Relaxed point defects in ZnCN2 (I-42d)

Each is one defect in a periodic cell, named by the atoms that it adds and removes. Nearby atoms may have rearranged, and its site needn't be the most stable one. Unless it was free, the lattice is the bulk crystal's, which may come from another functional.

N in place of one Zn atom (C16N33Zn15, charge -1), loosely relaxed in r2SCAN:
64
Lattice="8.789 0 -5.4098 0 -8.789 -5.4098 0 8.789 -5.4098" pbc="T T T"
C 6.478 -0.73 -14.217
N 8.451 3.427 -13.424
N 6.133 -0.718 -13.044
C 8.359 2.498 -12.646
N 8.269 1.577 -11.833
Zn 6.658 0.452 -11.569
Zn 2.276 -0.439 -11.546
C 6.571 -3.78 -11.421
C 6.508 4.957 -11.442
N 3.744 -1.804 -11.299
N 5.133 1.737 -11.267
N 8.373 -7.063 -10.362
N 7.095 4.962 -10.365
N 7.095 -3.678 -10.32
C 3.725 -2.317 -10.191
Zn 8.408 -2.107 -10.205
Zn 8.313 6.614 -10.234
C 5.077 2.2 -10.135
N 6.803 7.952 -9.987
N 7.158 -0.547 -9.934
N 1.981 0.48 -9.928
N 3.629 -2.831 -9.087
N 3.931 6.182 -9.099
N 5.279 -6.14 -8.994
N 5.107 2.668 -9
C 6.521 -0.607 -8.885
Zn 2.051 -4.067 -8.757
C 2.32 0.59 -8.79
Zn 6.693 -4.74 -8.714
Zn 6.544 4.013 -8.729
Zn 1.399 4.318 -8.654
N 0.576 -2.662 -8.635
N 8.304 2.602 -8.63
N 5.884 -0.739 -7.856
C 8.486 3.285 -7.681
N 2.669 0.787 -7.602
Zn 4.642 -2.364 -7.518
C 0.583 -2.166 -7.515
Zn 3.931 2.295 -7.468
Zn 4.044 -6.54 -7.438
Zn 4.794 6.516 -7.429
N 2.785 -5.045 -7.248
N 2.711 3.882 -7.193
N 5.957 -3.789 -7.124
N 6.033 4.985 -7.112
N 0.67 -1.681 -6.392
N 0.619 7.177 -6.358
Zn 2.219 -0.419 -6.158
C 2.291 -4.969 -6.092
C 2.214 3.803 -6.074
Zn 5.628 -0.144 -6.018
N 3.922 -1.489 -5.876
N 8.009 1.321 -5.92
N 4.961 1.722 -5.832
N 1.836 -4.93 -4.998
N 1.701 3.657 -4.97
C 3.934 -2.079 -4.754
Zn 0.516 2.011 -4.813
C 5.101 2.2 -4.711
N 1.736 0.501 -4.474
C 2.313 0.516 -3.393
N 0.632 -2.583 -3.196
N 2.882 0.579 -2.312
C 0.584 -2.098 -2.076

N in place of one Zn atom (C16N33Zn15, charge -4, atomic moments summing to 0.7 μB), loosely relaxed in r2SCAN:
64
Lattice="8.789 0 -5.4098 0 -8.789 -5.4098 0 8.789 -5.4098" pbc="T T T"
C 6.6 -0.61 -14.194
N 8.471 1.935 -14.231
C 7.963 2.512 -13.171
N 6.122 -0.626 -13.061
N 8.099 1.902 -11.93
Zn 2.242 -0.475 -11.569
Zn 6.799 0.573 -11.568
C 6.598 -3.802 -11.29
N 3.777 -1.854 -11.263
N 4.97 1.701 -11.252
C 6.38 5.13 -11.332
N 6.966 5.104 -10.254
N 8.39 -6.61 -10.066
N 6.99 -3.726 -10.134
C 3.704 -2.303 -10.127
C 4.992 2.211 -10.145
Zn 8.33 6.586 -10.086
Zn 8.289 -2.137 -10.003
N 7.051 -0.594 -9.974
N 2.098 0.398 -9.916
N 7.057 8.118 -9.92
N 4.982 -6.06 -9.019
N 3.545 -2.736 -8.993
C 6.282 -0.57 -8.994
N 5.108 2.7 -9.019
N 3.844 6.237 -8.95
C 2.363 0.559 -8.768
Zn 2.044 -4.09 -8.727
Zn 6.684 3.917 -8.659
Zn 2.334 4.871 -8.7
N 8.319 2.827 -8.608
N 0.522 -2.761 -8.459
Zn 6.693 -4.9 -8.412
N 5.556 -0.526 -8.033
C 8.276 1.782 -7.919
N 2.663 0.781 -7.57
Zn 3.934 -6.648 -7.452
C 0.506 -2.239 -7.351
Zn 4.583 -2.083 -7.42
Zn 4.12 2.097 -7.41
Zn 4.962 6.567 -7.364
N 2.605 -5.195 -7.261
N 8.261 0.745 -7.307
N 2.973 3.857 -7.146
N 5.837 -3.603 -7.018
N 6.194 4.999 -7.049
N 0.555 -1.715 -6.246
N 0.714 6.935 -6.208
C 2.319 -4.954 -6.067
Zn 2.001 -0.288 -6.118
C 2.349 3.888 -6.092
N 5.317 1.825 -5.865
N 3.583 -1.595 -5.777
Zn 7.254 0.971 -5.66
Zn 0.292 2.392 -5.014
N 1.715 3.854 -5.048
N 2.054 -4.791 -4.918
C 3.755 -2.058 -4.658
C 5.096 2.27 -4.737
N 1.602 0.738 -4.495
C 2.168 0.587 -3.426
N 0.698 -2.681 -3.101
N 2.773 0.496 -2.358
C 0.647 -2.266 -1.947
